Relaxed structures from a DFT study of these cases:
- an O vacancy with added NH near the interface of amorphous SiO2 on amorphous InGaZnO4 (model 2)
- an O vacancy near the interface of amorphous SiO2 on amorphous InGaZnO4 (model 2)

They can include metastable forms and reference structures, such as a clean host or a free molecule. Learned potentials proposed many of the starting structures, and made any amorphous part.

A periodic cell (Ga20HIn20NO149Si35Zn20, charge +4), relaxed in r2SCAN:
246
Lattice="11 0 0 0 11 0 0 0 26.7144" pbc="T T T"
O 4.684 3.067 0.022
O 1.302 6.981 0.055
Zn 8.891 1.008 0.236
O 6.88 1.306 0.236
In 0.043 9.107 0.151
O 3.539 9.082 0.182
Zn 10.545 3.317 0.477
O 7.181 3.83 0.588
H 8.988 7.806 0.605
O 6.718 6.761 0.676
O 6.749 9.346 0.89
Zn 5.738 10.961 0.879
O 9.659 10.46 1.099
Ga 2.505 10.549 1.167
Zn 2.804 7.641 1.33
Zn 0.372 6.007 1.503
N 9.547 7.775 1.46
Zn 2.261 2.607 1.628
O 9.358 2.357 1.718
O 4.012 6.231 1.726
O 0.794 4.086 1.813
O 9.413 6.334 1.831
O 1.429 9.146 1.83
O 4.169 0.054 1.855
O 1.544 0.891 2.148
Zn 10.498 0.809 2.476
In 8.316 9.36 2.46
In 5.801 6.673 2.579
In 7.834 3.38 2.708
O 1.467 6.75 2.95
O 3.234 3.323 3.08
In 2.98 5.348 3.354
O 6.497 2.055 3.494
O 7.45 7.685 3.518
Ga 4.546 10.228 3.511
O 6.876 5.124 3.557
O 8.892 10.981 3.616
Ga 1.489 8.511 3.677
O 3.459 8.745 3.686
O 6.382 10.201 3.729
In 0.252 3.698 3.825
Ga 8.748 6.224 3.777
Zn 4.67 2.417 4
O 9.301 4.352 4.032
Zn 1.892 0.839 4.243
O 0.15 1.728 4.255
O 4.551 6.334 4.43
O 3.837 0.616 4.504
Ga 7.266 0.725 4.546
O 0.842 10.037 4.604
O 10.003 7.109 4.724
O 1.596 4.731 5.132
Zn 10.073 0.145 5.175
Zn 6.885 8.687 5.21
Ga 5.845 5.171 5.278
O 1.785 7.823 5.54
Ga 3.711 7.782 5.451
O 4.591 3.727 5.554
O 8.656 1.447 5.681
O 5.025 9.073 5.934
O 8.309 9.662 6.136
O 6.207 0.969 6.247
Ga 2.811 3.682 6.175
In 0.229 6.406 6.22
O 6.643 6.756 6.163
O 2.414 1.86 6.281
O 7.129 4.223 6.322
In 4.29 0.123 6.534
In 9.113 3.296 6.483
Ga 1.087 9.518 6.464
O -0.001 0.046 6.9
O 3.929 6.73 7.01
O 9.558 5.288 7.075
Zn 6.188 2.743 7.228
Ga 7.779 5.827 7.305
O 2.684 9.938 7.267
Zn 7.896 0.42 7.36
Ga 0.945 1.527 7.408
O 10.952 3.063 7.462
Zn 5.531 7.741 7.505
O 10.899 8.389 7.491
Ga 9.069 8.867 7.601
O 2.811 4.158 7.94
O 8.008 2.303 8.152
O 1.059 6.119 8.225
Ga 2.968 6.029 8.384
O 8.28 7.391 8.351
O 4.444 0.667 8.599
Zn 0.181 4.455 8.825
O 8.377 10.14 8.805
Zn 3.399 2.527 8.858
O 5.376 3.118 8.938
O 7.212 5.237 9.022
O 5.432 8.799 9.012
O 1.74 1.465 9.073
In 3.542 9.739 9.183
Ga 0.668 7.862 9.269
O 2.576 7.777 9.544
O 4.205 5.815 9.787
Ga 8.727 6.156 9.83
Ga 8.601 2.7 9.851
Ga 5.674 4.694 9.903
O 9.99 1.515 10.09
O 0.476 9.606 10.063
Zn 9.786 10.584 10.099
O 9.492 4.379 10.174
O 10.34 7.079 10.271
In 6.985 8.917 10.356
In 5.316 1.347 10.457
Ga 0.714 1.971 10.5
O 3.741 2.69 10.812
O 1.051 3.816 10.754
O 7.335 2.129 11.093
Ga 3.731 7.084 11.146
O 3.484 10.599 11.066
O 7.883 7.103 11.176
O 6.07 10.613 11.312
O 8.689 9.731 11.548
Ga 2.735 3.936 11.638
O 5.933 4.738 11.718
O 5.336 7.886 11.848
In 1.567 10.113 11.756
Zn 10.542 4.597 11.936
O 0.915 1.104 12.079
O 2.998 5.685 12.229
In 9.643 7.968 12.274
O 2.729 8.262 12.267
In 7.536 0.341 12.553
Zn 6.937 3.385 12.67
O 10.851 6.301 12.713
In 6.705 6.39 12.79
In 4.39 9.64 12.791
Zn 1.496 7.064 13.202
O 0.34 9.007 13.307
O 2.588 3.392 13.384
O 6.13 1.871 13.474
O 8.117 4.722 13.483
O 10.369 3.477 13.601
O 9.028 0.728 13.798
O 8.213 7.521 13.833
O 2.456 10.471 13.785
In 0.944 2.071 13.89
O 5.684 10.502 14.134
In 3.461 5.043 14.279
O 5.273 6.197 14.379
Si 1.158 9.836 14.494
Si 9.182 4.095 14.573
Si 5.604 1.009 14.762
O 0.187 0.067 14.955
O 2.165 6.506 15.05
Si 9.539 10.975 15.108
O 4.131 1.484 15.238
O 8.98 9.483 15.256
O 8.314 3.002 15.385
Si 8.185 8.091 15.357
O 4.033 8.222 15.574
O 1.647 2.511 15.705
O 9.838 5.038 15.73
Si 5.304 7.216 15.686
O 6.607 8.132 15.742
O 1.45 8.91 15.766
O 6.608 1.153 16.025
Si 3.164 2.394 16.148
O 3.885 3.956 16.134
Si 2.536 7.756 16.056
O 9.202 0.763 16.459
Si 8.006 1.842 16.469
O 8.876 7.25 16.524
O 5.091 6.2 16.925
Si 9.39 5.832 17.088
Si 4.658 4.723 17.415
O 2.574 7.489 17.625
O 3.129 1.924 17.672
O 5.923 3.85 17.805
O 8.219 5.055 17.886
O 8.014 2.405 17.968
O 10.553 6.141 18.164
O 0.728 0.751 18.425
Si 7.4 3.796 18.477
O 3.627 4.799 18.626
Si 1.996 1.74 18.808
Si 2.583 7.889 19.201
O 1.369 3.149 19.283
O 9.851 9.751 19.291
O 2.983 9.428 19.47
Si 10.842 0.027 19.589
Si 10.853 6.523 19.72
O 1.134 7.498 19.771
O 2.883 1.055 19.981
O 3.658 7.007 20.005
O 7.335 3.751 20.079
Si 3.78 5.413 20.129
O 9.909 1.107 20.388
O 0.103 5.127 20.525
O 9.694 7.397 20.461
Si 2.554 10.575 20.537
Si 9.289 8.955 20.631
Si 1.238 3.976 20.666
O 5.232 5.153 20.708
O 0.953 10.493 20.66
O 2.638 4.716 21.024
O 7.701 8.996 21.024
Si 6.52 4.426 21.295
Si 9.377 0.557 21.821
O 0.967 2.885 21.838
O 7.47 5.55 21.943
O 9.816 9.944 21.88
O 7.758 0.491 21.966
O 3.201 10.454 21.992
Si 7.243 9.96 22.269
O 6.001 3.319 22.356
O 5.657 9.806 22.399
O 10.013 1.487 22.981
Si 4.408 10.598 23.022
Si 0.431 2.237 23.193
O 4.907 1.1 23.347
Si 8.255 5.874 23.292
O 9.574 4.914 23.383
O 8.923 7.358 23.354
Si 5.35 2.615 23.624
O 7.849 9.658 23.775
O 1.365 1.179 24.031
O 3.975 3.321 24.209
O 0.412 3.422 24.311
O 0.86 5.974 24.399
Si 8.895 8.595 24.389
O 3.888 9.942 24.416
Si 10.707 4.843 24.493
O 7.301 5.585 24.551
O 6.445 2.736 24.845
O 3.089 7.381 24.895
O 10.292 9.101 24.974
O 5.522 8.229 25.45
Si 3.959 8.669 25.384
Si 2.033 6.3 25.457
Si 1.157 1.196 25.637
Si 3.438 3.45 25.713
O 8.135 7.992 25.762
O 2.76 4.902 25.939
O 10.061 4.864 26.043
O 10.694 1.657 26.184
O 2.301 2.326 26.256
O 1.512 10.754 26.293
Si 6.28 2.754 26.446
In 8.062 5.493 26.389
Si 6.699 8.138 26.51

A periodic cell (Ga20HIn20NO149Si35Zn20, charge +4), relaxed in r2SCAN:
246
Lattice="11 0 0 0 11 0 0 0 26.7144" pbc="T T T"
O 1.53 6.773 0.033
O 6.884 1.199 0.15
O 3.504 9.043 0.111
Zn 8.887 0.992 0.246
N 0.136 7.167 0.202
Zn 10.594 3.305 0.564
O 7.128 3.728 0.599
O 6.775 6.775 0.733
Zn 5.609 10.936 0.707
O 6.615 9.326 0.931
O 9.539 10.353 1.167
Ga 2.443 10.542 1.15
Zn 2.799 7.68 1.371
O 9.374 2.296 1.726
Zn 2.22 2.613 1.659
O 4.013 6.253 1.71
O 4.119 0.037 1.802
O 1.373 9.16 1.801
O 0.793 4.112 1.936
Zn 10.96 6.074 1.923
O 9.073 5.482 1.961
O 1.492 0.896 2.128
Zn 10.472 0.804 2.542
In 8.057 9.545 2.5
In 5.787 6.689 2.586
In 7.897 3.439 2.682
O 1.468 6.797 2.906
O 3.317 3.34 3.001
In 2.927 5.335 3.287
O 7.5 7.739 3.447
O 6.54 2.128 3.519
Ga 4.515 10.263 3.477
O 8.859 0.058 3.65
O 6.848 5.162 3.648
Ga 1.482 8.549 3.654
O 3.442 8.772 3.666
Ga 8.617 6.081 3.756
O 6.349 10.262 3.752
In 0.18 3.673 3.909
Zn 4.702 2.456 3.979
Zn 1.883 0.839 4.257
O 0.151 1.691 4.305
O 9.21 4.116 4.346
O 4.5 6.342 4.419
O 3.824 0.648 4.479
O 10.091 6.843 4.474
Ga 7.25 0.807 4.601
O 0.81 10.039 4.608
O 1.598 4.727 5.112
Zn 10.036 0.13 5.223
Zn 6.873 8.689 5.226
Ga 5.781 5.207 5.321
Ga 3.683 7.787 5.441
O 1.756 7.83 5.525
O 4.571 3.728 5.561
O 8.636 1.413 5.789
O 4.996 9.091 5.916
O 8.33 9.627 6.105
Ga 2.797 3.688 6.171
In 0.194 6.411 6.186
O 6.627 6.812 6.161
O 6.168 1.002 6.27
O 2.4 1.863 6.294
In 9.053 3.363 6.44
O 7.052 4.288 6.401
In 4.25 0.154 6.528
Ga 1.069 9.523 6.47
O 10.996 0.047 6.931
O 3.923 6.741 7.01
O 9.52 5.37 7.132
Zn 6.14 2.772 7.258
O 2.674 9.929 7.26
Zn 7.882 0.473 7.409
Ga 0.902 1.565 7.402
O 10.908 3.104 7.419
Ga 7.725 5.875 7.35
Zn 5.494 7.798 7.505
O 10.859 8.383 7.467
Ga 9.036 8.892 7.619
O 2.804 4.171 7.932
O 7.959 2.365 8.169
O 1.044 6.137 8.204
Ga 2.949 6.039 8.381
O 8.204 7.453 8.402
O 4.406 0.691 8.604
Zn 0.094 4.504 8.787
O 8.358 10.184 8.805
Zn 3.37 2.549 8.871
O 5.344 3.133 8.977
O 5.403 8.835 9.026
O 1.701 1.511 9.069
O 7.173 5.278 9.069
In 3.507 9.764 9.191
Ga 0.649 7.872 9.26
O 2.556 7.794 9.543
O 4.163 5.822 9.805
Ga 8.573 2.734 9.864
Ga 5.64 4.714 9.938
Ga 8.701 6.187 9.853
O 0.476 9.628 10.05
O 9.965 1.546 10.083
Zn 9.786 10.609 10.095
O 9.471 4.408 10.179
O 10.318 7.105 10.266
In 6.971 8.929 10.359
In 5.27 1.346 10.483
Ga 0.686 2.011 10.506
O 3.706 2.71 10.829
O 1.03 3.85 10.769
O 7.31 2.15 11.101
O 3.474 10.634 11.075
Ga 3.705 7.106 11.155
O 7.869 7.129 11.209
O 6.062 10.624 11.331
O 8.687 9.755 11.543
Ga 2.71 3.971 11.65
O 5.891 4.76 11.753
In 1.55 10.136 11.764
Zn 10.534 4.631 11.94
O 5.314 7.901 11.855
O 0.89 1.126 12.077
O 2.975 5.716 12.253
In 9.625 7.995 12.293
O 2.712 8.294 12.273
In 7.548 0.37 12.544
Zn 6.913 3.404 12.681
O 10.836 6.333 12.723
In 6.684 6.415 12.813
In 4.383 9.665 12.8
Zn 1.483 7.092 13.221
O 0.324 9.033 13.325
O 2.578 3.415 13.395
O 6.138 1.872 13.48
O 8.101 4.745 13.479
O 10.351 3.493 13.595
O 9.026 0.768 13.807
O 2.437 10.5 13.794
In 0.928 2.091 13.891
O 8.191 7.555 13.853
O 5.675 10.507 14.161
In 3.449 5.064 14.301
O 5.26 6.221 14.409
Si 1.145 9.861 14.512
Si 9.167 4.118 14.566
Si 5.606 1.02 14.772
O 0.172 0.09 14.977
Si 9.522 0.018 15.124
O 2.158 6.531 15.07
O 4.125 1.504 15.213
O 8.937 9.535 15.266
O 8.297 3.043 15.4
Si 8.178 8.125 15.377
O 4.027 8.241 15.62
O 1.644 2.54 15.701
O 9.837 5.072 15.704
Si 5.294 7.229 15.725
O 6.608 8.127 15.797
O 1.447 8.936 15.784
O 6.593 1.196 16.048
Si 3.163 2.399 16.139
Si 2.525 7.777 16.086
O 3.891 3.957 16.154
O 9.187 0.811 16.474
Si 7.991 1.891 16.494
O 8.929 7.303 16.522
O 5.065 6.208 16.956
Si 9.403 5.864 17.065
Si 4.648 4.727 17.442
O 3.125 1.872 17.643
O 2.548 7.497 17.655
O 8.204 5.113 17.846
O 5.921 3.881 17.864
O 8.013 2.466 17.993
O 10.576 6.115 18.144
O 0.716 0.697 18.386
Si 7.414 3.868 18.5
O 3.613 4.778 18.65
Si 1.98 1.694 18.767
O 1.358 3.115 19.215
Si 2.561 7.856 19.241
O 9.865 9.667 19.231
O 2.958 9.39 19.536
Si 10.812 10.974 19.537
Si 10.842 6.466 19.712
O 1.115 7.448 19.809
O 2.856 1.025 19.956
O 3.633 6.966 20.04
O 7.405 3.911 20.107
Si 3.759 5.371 20.162
O 9.831 1.032 20.302
O 9.66 7.323 20.435
O 0.079 5.057 20.496
Si 1.216 3.905 20.617
Si 9.257 8.884 20.56
Si 2.505 10.568 20.556
O 0.903 10.492 20.653
O 5.199 5.118 20.773
O 7.655 8.923 20.889
O 2.603 4.65 21.025
Si 6.523 4.446 21.352
Si 9.303 0.484 21.74
O 0.936 2.763 21.739
O 9.742 9.875 21.819
O 7.684 0.412 21.86
O 3.105 10.51 22.036
Si 7.141 9.879 22.116
O 7.349 5.564 22.164
O 5.545 9.731 22.151
O 6.04 3.218 22.296
O 9.951 1.42 22.892
Si 4.406 10.527 22.956
Si 0.388 2.131 23.096
O 5.035 0.968 23.333
O 9.57 4.908 23.365
Si 8.258 5.882 23.446
O 8.951 7.36 23.465
Si 5.416 2.506 23.572
O 7.632 9.557 23.652
O 1.297 1.084 23.977
O 3.996 3.149 24.125
O 0.417 3.331 24.194
O 0.878 5.874 24.408
Si 8.797 8.697 24.363
O 3.961 9.837 24.356
Si 10.704 4.726 24.459
O 6.491 2.709 24.797
O 7.444 5.626 24.802
O 3.164 7.292 24.806
O 10.129 9.47 24.799
Si 2.169 6.148 25.322
Si 4.01 8.588 25.352
O 5.566 8.149 25.475
Si 1.111 1.19 25.581
Si 3.478 3.3 25.631
O 2.914 4.802 25.816
O 8.216 8.188 25.858
O 10.099 4.695 25.994
H 10.675 6.715 26.131
O 10.666 1.63 26.186
O 2.262 2.292 26.194
O 1.489 10.752 26.251
Si 6.302 2.67 26.397
Si 6.751 8.117 26.539
O 4.687 2.881 26.664
In 8.181 5.425 26.662
In 10.911 9.32 26.685

A periodic cell (Ga20HIn20NO149Si35Zn20, charge +1, net moment 1 μB), relaxed in r2SCAN:
246
Lattice="11 0 0 0 11 0 0 0 26.7144" pbc="T T T"
O 6.84 1.161 0.043
In 8.216 5.401 0.004
O 1.487 6.817 0.024
In 10.882 9.137 0.046
O 3.544 9.046 0.107
Zn 8.843 0.968 0.223
Zn 10.538 3.26 0.535
O 7.096 3.687 0.524
O 6.817 6.793 0.73
Zn 5.576 10.927 0.694
O 6.603 9.332 0.92
N 10.105 7.46 1.136
O 9.53 10.392 1.129
Ga 2.431 10.491 1.119
Zn 2.809 7.585 1.288
Zn 0.333 6.008 1.507
Zn 2.204 2.586 1.645
O 9.337 2.256 1.692
O 4.09 6.239 1.738
H 9.251 7.513 1.691
O 4.095 0.034 1.792
O 1.386 9.096 1.773
O 0.776 4.075 1.86
O 8.93 5.216 2.013
O 1.48 0.858 2.076
Zn 10.451 0.786 2.512
In 8.064 9.581 2.482
In 5.848 6.705 2.617
In 7.88 3.429 2.667
O 3.318 3.342 2.943
O 1.542 6.731 2.922
In 3.029 5.334 3.36
O 7.56 7.742 3.42
O 6.525 2.114 3.482
Ga 4.518 10.275 3.474
O 8.857 0.065 3.639
Ga 1.511 8.494 3.633
O 6.843 5.165 3.716
O 3.452 8.792 3.687
O 6.349 10.272 3.739
Ga 8.678 5.995 3.767
In 0.188 3.715 3.865
Zn 4.693 2.466 3.961
Zn 1.874 0.787 4.184
O 0.191 1.719 4.247
O 9.237 4.101 4.398
O 4.543 6.408 4.449
O 3.812 0.668 4.457
Ga 7.264 0.827 4.602
O 10.051 6.849 4.563
O 0.851 10.013 4.563
O 1.601 4.71 5.119
Zn 10.053 0.195 5.212
Zn 6.902 8.686 5.21
Ga 5.79 5.223 5.354
O 4.516 3.798 5.458
O 1.768 7.811 5.525
Ga 3.7 7.833 5.466
O 8.629 1.459 5.76
O 5.029 9.119 5.928
O 8.324 9.645 6.111
Ga 2.797 3.681 6.188
In 0.21 6.397 6.205
O 6.656 6.822 6.181
O 6.162 1.028 6.267
O 2.451 1.852 6.351
O 7.036 4.286 6.449
Ga 1.078 9.523 6.432
In 4.239 0.198 6.522
In 9.086 3.353 6.474
O 0.026 0.044 6.91
O 3.948 6.775 7.026
O 9.537 5.355 7.203
O 2.691 9.907 7.233
Zn 7.906 0.476 7.386
Ga 0.932 1.54 7.435
Zn 6.229 2.74 7.354
O 10.97 3.104 7.425
Ga 7.734 5.868 7.374
Zn 5.535 7.826 7.507
O 10.874 8.384 7.46
Ga 9.05 8.895 7.6
O 2.862 4.19 7.934
O 8.076 2.357 8.188
O 1.072 6.14 8.21
Ga 2.983 6.043 8.383
O 8.21 7.47 8.403
O 4.42 0.669 8.596
Zn 0.098 4.512 8.79
O 8.391 10.185 8.807
Zn 3.356 2.555 8.891
O 5.413 3.101 9.043
O 1.69 1.463 9.109
O 7.201 5.294 9.103
O 5.419 8.812 9.062
Ga 0.667 7.875 9.249
In 3.528 9.769 9.171
O 2.581 7.796 9.547
O 4.203 5.829 9.808
Ga 8.74 6.208 9.845
Ga 8.615 2.746 9.884
Ga 5.663 4.691 9.949
O 0.519 9.631 10.043
Zn 9.835 10.607 10.074
O 9.978 1.543 10.184
O 9.504 4.423 10.201
O 10.346 7.113 10.259
In 7.031 8.956 10.33
In 5.263 1.361 10.466
Ga 0.712 2.011 10.54
O 1.047 3.853 10.801
O 3.684 2.671 10.867
O 7.356 2.175 11.136
Ga 3.725 7.119 11.144
O 3.506 10.634 11.067
O 7.898 7.142 11.21
O 6.103 10.648 11.327
O 8.733 9.756 11.544
Ga 2.736 3.952 11.669
O 5.898 4.767 11.779
In 1.586 10.143 11.76
Zn 10.583 4.695 11.948
O 5.332 7.899 11.871
O 0.931 1.13 12.118
O 3.003 5.716 12.238
In 9.671 7.97 12.282
O 2.73 8.296 12.279
In 7.632 0.412 12.475
Zn 6.915 3.41 12.697
In 6.703 6.434 12.798
In 4.416 9.673 12.765
O 10.8 6.324 12.869
Zn 1.489 7.069 13.176
O 0.329 9.081 13.312
O 2.573 3.453 13.435
O 6.187 1.849 13.501
O 8.087 4.755 13.534
O 10.344 3.476 13.606
O 2.468 10.504 13.811
O 9.022 0.737 13.855
In 0.953 2.119 13.915
O 8.18 7.595 13.858
O 5.642 10.48 14.198
In 3.485 5.092 14.272
O 5.293 6.239 14.429
Si 1.165 9.869 14.501
Si 9.177 4.107 14.576
Si 5.628 0.995 14.773
O 0.196 0.084 15.014
O 2.191 6.523 15.073
O 4.165 1.53 15.233
Si 9.553 10.997 15.156
O 8.3 3.033 15.42
Si 8.191 8.121 15.387
O 8.986 9.513 15.351
O 9.86 5.019 15.749
Si 5.318 7.244 15.739
O 4.049 8.249 15.654
O 1.653 2.479 15.754
O 6.628 8.144 15.843
O 1.46 8.93 15.775
O 6.614 1.154 16.062
Si 3.181 2.409 16.146
Si 2.538 7.772 16.066
O 3.895 3.98 16.155
O 9.215 0.806 16.503
Si 8.003 1.868 16.494
O 8.917 7.256 16.524
O 5.101 6.217 16.976
Si 9.413 5.834 17.078
Si 4.658 4.737 17.434
O 2.544 7.477 17.64
O 3.197 1.927 17.676
O 5.923 3.879 17.867
O 8.227 5.089 17.892
O 8.003 2.438 18.001
O 10.584 6.115 18.159
O 0.774 0.727 18.382
Si 7.412 3.841 18.506
O 3.63 4.803 18.652
Si 2.036 1.724 18.775
Si 2.574 7.871 19.208
O 9.895 9.7 19.214
O 1.398 3.131 19.252
Si 10.856 0 19.52
O 2.976 9.412 19.463
Si 10.866 6.487 19.715
O 1.133 7.477 19.8
O 2.896 1.035 19.97
O 3.644 7 20.03
O 7.389 3.861 20.117
Si 3.788 5.406 20.155
O 9.885 1.072 20.278
O 9.691 7.358 20.431
O 0.122 5.087 20.511
Si 2.539 10.563 20.524
Si 1.256 3.932 20.649
Si 9.294 8.923 20.553
O 0.94 10.489 20.627
O 5.246 5.189 20.74
O 7.696 8.957 20.888
O 2.649 4.678 21.035
Si 6.504 4.418 21.351
Si 9.33 0.533 21.711
O 7.708 0.453 21.799
O 0.966 2.807 21.779
O 9.781 9.929 21.792
O 3.157 10.421 21.985
Si 7.207 9.917 22.128
O 5.908 3.197 22.231
O 7.361 5.463 22.209
O 5.618 9.714 22.2
O 9.944 1.481 22.865
Si 4.423 10.483 22.953
Si 0.386 2.174 23.131
O 4.988 0.954 23.295
O 9.612 4.952 23.413
O 8.844 7.375 23.395
Si 5.329 2.499 23.541
Si 8.26 5.86 23.482
O 7.774 9.67 23.645
O 1.266 1.076 23.969
O 3.911 3.12 24.099
O 0.4 3.352 24.234
O 3.954 9.806 24.339
O 0.959 5.874 24.363
Si 8.84 8.676 24.359
Si 10.761 4.794 24.507
O 6.433 2.719 24.723
O 7.477 5.608 24.849
O 3.199 7.255 24.818
O 10.259 9.261 24.809
Si 2.148 6.179 25.422
Si 4.013 8.559 25.351
O 5.578 8.144 25.451
Si 1.073 1.124 25.585
Si 3.416 3.274 25.623
O 2.876 4.768 25.845
O 8.181 8.237 25.812
O 10.624 1.604 26.135
O 10.179 4.778 26.052
O 2.227 2.235 26.18
O 1.439 10.682 26.235
Si 6.267 2.647 26.333
Si 6.75 8.126 26.531
O 4.652 2.828 26.611

A periodic cell (Ga20HIn20NO149Si35Zn20), relaxed in r2SCAN:
246
Lattice="11 0 0 0 11 0 0 0 26.7144" pbc="T T T"
O 6.872 1.31 0.144
In 8.433 5.729 0.081
Zn 8.842 1.037 0.242
O 1.728 6.412 0.187
N 10.1 7.176 0.237
Zn 10.577 3.268 0.608
O 7.122 3.883 0.559
Zn 5.55 0.136 0.754
O 6.911 6.965 0.848
O 6.388 9.418 0.959
O 9.418 10.384 1.131
Ga 2.308 10.454 1.056
Zn 2.789 7.65 1.21
Zn 0.201 6.186 1.536
O 3.991 0.012 1.748
Zn 2.198 2.553 1.728
O 9.342 2.287 1.763
O 4.061 6.355 1.783
O 1.375 9.027 1.792
O 0.825 4.046 1.91
O 1.409 0.835 2.054
O 9.076 5.328 2.143
In 7.96 9.565 2.459
Zn 10.393 0.773 2.552
In 7.885 3.535 2.641
In 5.83 6.735 2.654
O 3.378 3.385 2.928
O 1.335 6.695 3.049
In 2.933 5.369 3.286
Ga 4.461 10.287 3.428
O 6.545 2.177 3.474
O 7.496 7.795 3.506
Ga 1.495 8.489 3.639
O 8.828 0.011 3.652
O 6.85 5.201 3.732
O 3.435 8.787 3.73
O 6.287 10.33 3.725
Ga 8.679 6.079 3.841
In 0.152 3.708 3.863
Zn 4.709 2.49 3.978
Zn 1.84 0.755 4.169
O 0.179 1.707 4.278
O 3.776 0.684 4.435
O 9.248 4.153 4.476
O 4.486 6.355 4.477
Ga 7.254 0.856 4.57
O 0.834 10.002 4.582
O 9.884 6.992 4.811
O 1.586 4.688 5.143
Zn 10.028 0.176 5.23
Zn 6.884 8.713 5.243
Ga 5.778 5.217 5.368
O 4.554 3.745 5.543
Ga 3.695 7.815 5.483
O 1.763 7.814 5.57
O 8.613 1.46 5.75
O 5.02 9.112 5.963
Ga 2.799 3.676 6.196
In 0.221 6.386 6.231
O 6.636 6.815 6.215
O 8.286 9.68 6.171
O 6.141 1.038 6.251
O 2.466 1.845 6.398
Ga 1.074 9.513 6.45
In 4.221 0.205 6.507
In 9.082 3.341 6.489
O 7.05 4.294 6.46
O 0.015 0.035 6.928
O 3.937 6.782 7.064
Zn 6.195 2.752 7.327
O 9.549 5.33 7.303
O 2.678 9.931 7.257
Zn 7.873 0.461 7.37
Ga 7.739 5.866 7.386
Ga 0.935 1.523 7.456
O 10.954 3.072 7.464
Zn 5.529 7.825 7.532
O 10.878 8.395 7.514
Ga 9.055 8.895 7.618
O 2.852 4.184 7.948
O 8.057 2.337 8.194
O 1.074 6.144 8.244
Ga 2.977 6.025 8.404
O 8.209 7.474 8.424
O 4.432 0.667 8.602
Zn 0.045 4.529 8.769
O 8.39 10.184 8.839
Zn 3.349 2.549 8.9
O 5.412 3.108 9.043
O 1.687 1.451 9.139
O 7.192 5.302 9.125
O 5.417 8.801 9.096
In 3.535 9.776 9.18
Ga 0.669 7.877 9.278
O 2.583 7.811 9.587
O 4.182 5.816 9.841
Ga 8.614 2.746 9.876
Ga 8.738 6.207 9.857
Ga 5.656 4.691 9.96
O 0.515 9.624 10.096
Zn 9.847 10.614 10.079
O 9.974 1.549 10.222
O 9.498 4.421 10.228
O 10.35 7.104 10.288
In 7.056 8.969 10.324
In 5.278 1.366 10.456
Ga 0.711 2.023 10.561
O 1.058 3.854 10.843
O 3.699 2.678 10.884
O 7.356 2.184 11.135
O 3.515 10.639 11.084
Ga 3.716 7.133 11.162
O 7.904 7.152 11.226
O 6.12 10.654 11.338
O 8.752 9.762 11.568
Ga 2.753 3.962 11.688
O 5.895 4.776 11.796
In 1.599 10.153 11.791
O 5.33 7.899 11.89
Zn 10.599 4.713 11.955
O 0.938 1.138 12.141
O 2.999 5.732 12.267
In 9.682 7.973 12.294
O 2.74 8.311 12.321
In 7.666 0.428 12.463
Zn 6.922 3.419 12.692
In 6.704 6.447 12.807
In 4.442 9.685 12.767
O 10.811 6.332 12.901
Zn 1.49 7.098 13.224
O 0.342 9.079 13.361
O 6.237 1.845 13.51
O 2.596 3.47 13.461
O 8.091 4.759 13.544
O 10.35 3.474 13.615
O 2.474 10.524 13.842
O 9.027 0.748 13.878
In 0.972 2.134 13.929
O 8.185 7.605 13.876
O 5.658 10.479 14.218
In 3.489 5.126 14.291
O 5.301 6.268 14.453
Si 1.177 9.884 14.539
Si 9.185 4.111 14.579
Si 5.658 1 14.773
O 0.201 0.098 15.044
O 2.208 6.548 15.138
Si 9.558 0.011 15.178
O 4.189 1.552 15.188
O 8.312 3.051 15.448
Si 8.205 8.131 15.403
O 8.992 9.527 15.377
O 9.882 5.029 15.737
O 4.066 8.276 15.703
O 1.686 2.496 15.768
Si 5.33 7.265 15.767
O 1.481 8.958 15.822
O 6.647 8.155 15.877
O 6.618 1.174 16.084
Si 3.224 2.423 16.124
Si 2.558 7.802 16.128
O 3.946 3.989 16.153
O 9.217 0.82 16.527
Si 8.008 1.887 16.521
O 8.941 7.263 16.533
O 5.106 6.235 17.001
Si 9.456 5.842 17.072
Si 4.681 4.746 17.449
O 3.275 1.907 17.642
O 2.575 7.536 17.71
O 5.96 3.927 17.91
O 8.289 5.098 17.914
O 8.007 2.458 18.029
O 10.659 6.122 18.116
O 0.872 0.644 18.299
Si 7.451 3.873 18.545
O 3.626 4.78 18.644
Si 2.093 1.681 18.713
O 10.011 9.621 19.094
O 1.408 3.076 19.166
Si 2.609 7.84 19.301
Si 10.918 10.953 19.428
O 3.015 9.361 19.641
Si 10.887 6.435 19.696
O 2.948 1.015 19.919
O 1.17 7.396 19.869
O 9.896 1.03 20.096
O 3.683 6.928 20.077
O 7.447 3.924 20.155
Si 3.771 5.326 20.173
O 0.082 4.999 20.446
O 9.688 7.315 20.362
Si 9.294 8.885 20.4
Si 1.222 3.844 20.58
O 7.671 8.945 20.591
O 0.95 10.528 20.622
Si 2.554 10.601 20.585
O 5.194 5.021 20.79
O 2.591 4.611 21.005
Si 6.516 4.369 21.411
O 7.652 0.451 21.46
Si 9.273 0.514 21.511
O 9.71 9.91 21.638
O 0.936 2.674 21.661
O 5.496 9.767 21.772
Si 7.098 9.93 21.776
O 3.121 10.636 22.079
O 6.034 3.064 22.239
O 7.235 5.475 22.314
O 9.844 1.453 22.692
Si 4.508 10.447 22.862
Si 0.298 2.096 23.022
O 7.532 9.694 23.321
O 5.293 0.774 23.362
O 9.527 5.025 23.404
O 8.716 7.453 23.406
Si 5.486 2.361 23.566
Si 8.175 5.925 23.56
O 1.12 1.007 23.919
O 3.986 2.819 24.035
O 0.326 3.322 24.054
Si 8.58 8.848 24.225
O 4.128 9.599 24.168
Si 10.65 4.701 24.489
O 0.824 5.822 24.494
O 3.003 7.232 24.741
O 9.939 9.569 24.657
O 6.519 2.768 24.762
O 7.476 5.717 24.968
Si 3.898 8.471 25.286
Si 2.144 6.029 25.419
Si 0.983 1.099 25.539
Si 3.453 3.121 25.526
O 2.966 4.631 25.524
O 5.345 7.865 25.644
O 7.832 8.614 25.666
O 10.044 4.515 25.983
O 10.58 1.646 26.129
O 2.239 2.122 26.09
H 10.619 6.832 26.143
O 1.244 10.641 26.209
Si 6.329 2.803 26.38
O 4.681 2.837 26.587
Si 6.591 8.205 26.576
In 10.594 9.181 26.592
O 3.343 9.103 26.664
